Relaxed surfaces of LaNiN (P42/mmc)

Miller indices refer to the conventional cell with roughly a = 3.7 Å, c = 7.1 Å. A slab's termination, or an adsorbate's site, needn't be the most stable one. Unless it was free, the lattice is the bulk crystal's, which may come from another functional.

A (001) slab (8 La, 8 N and 8 Ni atoms), relaxed in r2SCAN:
24
Lattice="5.2191 0 0 0 5.2191 0 0 0 30.128" pbc="T T F"
La 0 0 8.095
Ni 2.61 0 9.684
N 1.145 1.145 9.689
Ni 0 2.61 9.684
N 4.074 4.074 9.689
La 2.61 2.61 11.149
La 0 0 11.627
Ni 2.61 0 13.235
N 3.845 1.374 13.234
Ni 0 2.61 13.235
N 1.374 3.845 13.234
La 2.61 2.61 14.942
La 0 0 15.186
Ni 2.61 0 16.893
N 1.236 1.236 16.894
Ni 0 2.61 16.893
N 3.983 3.983 16.894
La 2.61 2.61 18.501
La 0 0 18.979
Ni 2.61 0 20.444
N 3.755 1.464 20.439
Ni 0 2.61 20.444
N 1.464 3.755 20.439
La 2.61 2.61 22.033

A (001) slab (4 La, 4 N and 4 Ni atoms), relaxed in r2SCAN with the first 6 atoms held:
12
Lattice="3.6905 0 0 0 3.6905 0 0 0 28.317" pbc="T T F"
La 0 0 11.442
N 1.845 0 13.253
Ni 1.845 1.845 13.253
La 0 0 15.064
N 0 1.845 16.875
Ni 1.845 1.845 16.875
La 0 0 7.96
N 0 1.845 9.502
Ni 1.845 1.845 9.63
La 0 0 18.806
N 1.845 0 20.374
Ni 1.845 1.845 20.41

A (102) slab (20 La, 20 N and 20 Ni atoms), relaxed in r2SCAN:
60
Lattice="7.381 0 0 0 10.3419 0 0 0 28.5651" pbc="T T F"
N 1.845 0.258 8.434
La 3.701 1.357 9.011
La 7.371 1.357 9.011
La 3.692 6.507 9.075
La 7.38 6.507 9.075
Ni 1.845 4.02 9.248
N 3.693 4.023 9.224
Ni 5.536 4.041 9.228
N 7.379 4.023 9.224
Ni 1.845 9.085 9.318
Ni 5.536 9.272 9.515
N 1.845 7.501 10.321
N 5.536 7.542 10.309
Ni 5.536 1.145 11.624
N 0.003 1.243 11.632
N 3.688 1.243 11.632
Ni 1.845 1.192 11.656
La 3.694 3.8 11.736
La 7.377 3.8 11.736
Ni 1.845 6.329 11.709
Ni 5.536 6.342 11.691
La 0.012 8.976 11.652
La 3.678 8.976 11.652
N 1.845 5.075 13.041
N 5.536 5.099 13.042
La 0 1.156 14.245
La 3.69 1.156 14.245
Ni 1.845 3.756 14.291
Ni 5.536 3.758 14.274
La 0 6.358 14.32
La 3.691 6.358 14.32
N 0 8.928 14.283
Ni 1.845 8.924 14.285
N 3.69 8.928 14.283
Ni 5.536 8.932 14.28
N 1.845 2.415 15.523
N 5.536 2.44 15.524
La 0.004 3.714 16.829
La 3.687 3.714 16.829
Ni 1.845 1.172 16.874
Ni 5.536 1.186 16.856
N 3.693 6.272 16.933
Ni 5.536 6.323 16.909
N 7.378 6.272 16.933
Ni 1.845 6.369 16.941
La 3.703 8.88 16.913
La 7.369 8.88 16.913
N 5.536 0.013 18.244
N 1.845 10.314 18.256
Ni 1.845 8.584 19.05
Ni 5.536 8.772 19.247
N 0.002 3.491 19.342
Ni 1.845 3.473 19.337
N 3.688 3.491 19.342
Ni 5.536 3.494 19.317
La 0.001 1.007 19.491
La 3.689 1.007 19.491
La 0.01 6.157 19.554
La 3.68 6.157 19.554
N 5.536 7.256 20.132

A (101) slab (20 La, 20 N and 20 Ni atoms), relaxed in r2SCAN:
60
Lattice="3.6905 0 0 0 16.2598 0 0 0 32.0817" pbc="T T F"
Ni 1.845 15.962 8.464
La 0 12.957 8.612
La 0 4.801 8.844
N 1.845 14.312 9.287
N 1.845 6.366 9.377
Ni 1.845 2.277 9.499
N 0 10.588 9.503
Ni 1.845 10.611 9.524
N 0 2.491 9.633
La 0 8.079 10.107
La 0 -0.001 10.333
Ni 1.845 13.687 11.049
Ni 1.845 5.576 11.11
La 0 11.284 11.939
La 0 3.163 12.034
N 0 8.804 12.635
Ni 1.845 8.757 12.604
N 1.845 12.937 12.737
N 0 0.717 12.825
Ni 1.845 0.722 12.835
N 1.845 4.809 12.796
La 0 6.401 13.557
La 0 14.524 13.566
Ni 1.845 3.966 14.447
Ni 1.845 12.071 14.368
La 0 9.6 15.158
La 0 1.504 15.269
N 0 7.169 16.041
Ni 1.845 7.169 16.041
N 1.845 11.185 15.984
N 0 15.299 16.041
Ni 1.845 15.299 16.041
N 1.845 3.153 16.098
La 0 12.834 16.813
La 0 4.738 16.924
Ni 1.845 10.373 17.635
Ni 1.845 2.267 17.714
La 0 7.937 18.525
La 0 16.074 18.516
Ni 1.845 13.616 19.247
N 1.845 1.402 19.345
N 1.845 9.53 19.286
N 0 13.621 19.257
N 0 5.534 19.447
Ni 1.845 5.581 19.478
La 0 11.175 20.048
La 0 3.054 20.143
Ni 1.845 0.652 21.033
Ni 1.845 8.763 20.972
La 0 14.339 21.749
La 0 6.259 21.975
N 0 11.847 22.448
Ni 1.845 3.728 22.558
N 0 3.751 22.578
Ni 1.845 12.062 22.583
N 1.845 7.972 22.705
N 1.845 0.026 22.795
La 0 9.537 23.238
La 0 1.381 23.47
Ni 1.845 14.636 23.618

A (100) slab (16 La, 16 N and 16 Ni atoms), relaxed in r2SCAN:
48
Lattice="3.6905 0 0 0 14.488 0 0 0 30.402" pbc="T T F"
N 1.853 7.04 7.848
La 0.008 8.72 7.909
La 0.008 5.313 8.051
Ni 1.853 10.497 9.545
N 0.008 10.554 9.555
Ni 1.853 3.506 9.774
N 0.008 3.756 9.829
Ni 1.853 7.146 9.759
Ni 1.853 0.96 9.916
La 0.008 12.663 11.089
N 1.853 14.276 11.343
La 0.008 9.01 11.548
La 0.008 1.865 11.592
N 1.853 7.22 11.606
La 0.008 5.449 11.672
N 0.008 10.986 13.162
Ni 1.853 10.98 13.19
Ni 1.853 14.48 13.197
N 0.008 3.659 13.506
Ni 1.853 3.723 13.503
Ni 1.853 7.242 13.451
N 1.853 0.075 15.049
La 0.008 12.751 14.988
La 0.008 9.107 15.113
La 0.008 1.863 15.238
N 1.853 7.319 15.303
La 0.008 5.507 15.363
N 0.008 10.903 16.846
Ni 1.853 10.967 16.848
Ni 1.853 14.486 16.9
N 0.008 3.742 17.19
Ni 1.853 3.736 17.162
Ni 1.853 7.236 17.155
La 0.008 12.693 18.68
N 1.853 14.464 18.746
La 0.008 1.766 18.804
La 0.008 9.109 18.76
N 1.853 7.032 19.009
La 0.008 5.419 19.263
Ni 1.853 8.204 20.436
N 0.008 11 20.523
Ni 1.853 10.75 20.578
Ni 1.853 14.39 20.593
N 0.008 3.31 20.797
Ni 1.853 3.253 20.807
La 0.008 12.557 22.301
La 0.008 1.476 22.442
N 1.853 14.284 22.504

A (101) slab (40 La, 40 N and 40 Ni atoms), relaxed in r2SCAN:
120
Lattice="7.381 0 0 0 16.2598 0 0 0 32.0817" pbc="T T F"
Ni 1.235 14.877 7.837
Ni 6.159 14.877 7.837
La 3.697 13.05 8.557
La 3.697 4.892 8.725
La 0.007 4.884 8.837
La 0.007 12.761 8.823
N 1.905 6.387 9.357
N 5.49 6.387 9.357
N 3.697 10.645 9.482
N 2.045 14.599 9.458
N 5.35 14.599 9.458
N 0.007 2.543 9.616
Ni 1.857 2.588 9.618
N 3.697 2.578 9.582
Ni 5.537 2.588 9.618
N 0.007 10.414 9.601
Ni 1.885 10.571 9.557
Ni 5.51 10.571 9.557
La 0.007 0.065 10.086
La 3.697 0.059 10.104
La 0.007 8.091 10.143
La 3.697 8.081 10.132
Ni 1.862 5.567 11.08
Ni 5.532 5.567 11.08
Ni 1.839 13.729 11.062
Ni 5.556 13.729 11.062
La 3.697 11.315 11.923
La 0.007 3.164 12.042
La 3.697 3.177 12.016
La 0.007 11.251 11.988
N 3.697 8.828 12.626
N 0.007 0.686 12.664
Ni 1.854 0.675 12.666
N 3.697 0.678 12.691
Ni 5.541 0.675 12.666
N 0.007 8.799 12.688
Ni 1.857 8.801 12.654
Ni 5.537 8.801 12.654
N 1.842 12.941 12.734
N 5.552 12.941 12.734
N 1.863 4.831 12.775
N 5.531 4.831 12.775
La 0.007 6.413 13.532
La 3.697 6.418 13.545
La 0.007 14.538 13.498
La 3.697 14.542 13.532
Ni 1.853 3.97 14.414
Ni 5.541 3.97 14.414
Ni 1.854 12.091 14.371
Ni 5.54 12.091 14.371
La 0.007 1.477 15.2
La 3.697 1.485 15.191
La 0.007 9.609 15.183
La 3.697 9.628 15.155
N 1.858 3.101 16.031
N 5.536 3.101 16.031
N 0.007 7.17 16.015
Ni 1.854 7.17 16.015
N 3.697 7.17 16.015
Ni 5.541 7.17 16.015
N 1.858 11.239 15.999
N 5.536 11.239 15.999
N 0.007 15.3 16.015
Ni 1.849 15.3 16.015
N 3.697 15.3 16.015
Ni 5.545 15.3 16.015
La 0.007 4.731 16.847
La 0.007 12.863 16.83
La 3.697 12.855 16.839
La 3.697 4.712 16.876
Ni 1.853 10.37 17.616
Ni 5.541 10.37 17.616
Ni 1.854 2.249 17.659
Ni 5.54 2.249 17.659
La 0.007 7.927 18.498
La 3.697 7.922 18.485
La 0.007 16.062 18.532
La 3.697 16.058 18.498
N 1.842 1.399 19.296
N 5.552 1.399 19.296
N 0.007 5.541 19.342
N 1.863 9.509 19.255
N 5.531 9.509 19.255
N 3.697 13.662 19.339
Ni 1.857 5.539 19.376
N 3.697 5.512 19.404
Ni 5.537 5.539 19.376
N 0.007 13.654 19.367
Ni 1.854 13.665 19.365
Ni 5.541 13.665 19.365
La 0.007 3.089 20.042
La 0.007 11.176 19.988
La 3.697 11.163 20.014
La 3.697 3.025 20.107
Ni 1.839 0.611 20.968
Ni 5.556 0.611 20.968
Ni 1.862 8.773 20.951
Ni 5.532 8.773 20.951
La 0.007 6.249 21.887
La 3.697 6.259 21.898
La 0.007 14.275 21.944
La 3.697 14.281 21.926
N 0.007 3.926 22.43
N 0.007 11.797 22.414
Ni 1.857 11.752 22.412
N 3.697 11.762 22.448
Ni 5.537 11.752 22.412
N 3.697 3.695 22.548
Ni 1.885 3.769 22.473
Ni 5.51 3.769 22.473
N 2.045 16.001 22.572
N 5.35 16.001 22.572
N 1.905 7.953 22.673
N 5.49 7.953 22.673
La 0.007 1.579 23.208
La 0.007 9.456 23.193
La 3.697 9.448 23.305
La 3.697 1.291 23.474
Ni 1.235 15.723 24.194
Ni 6.159 15.723 24.194
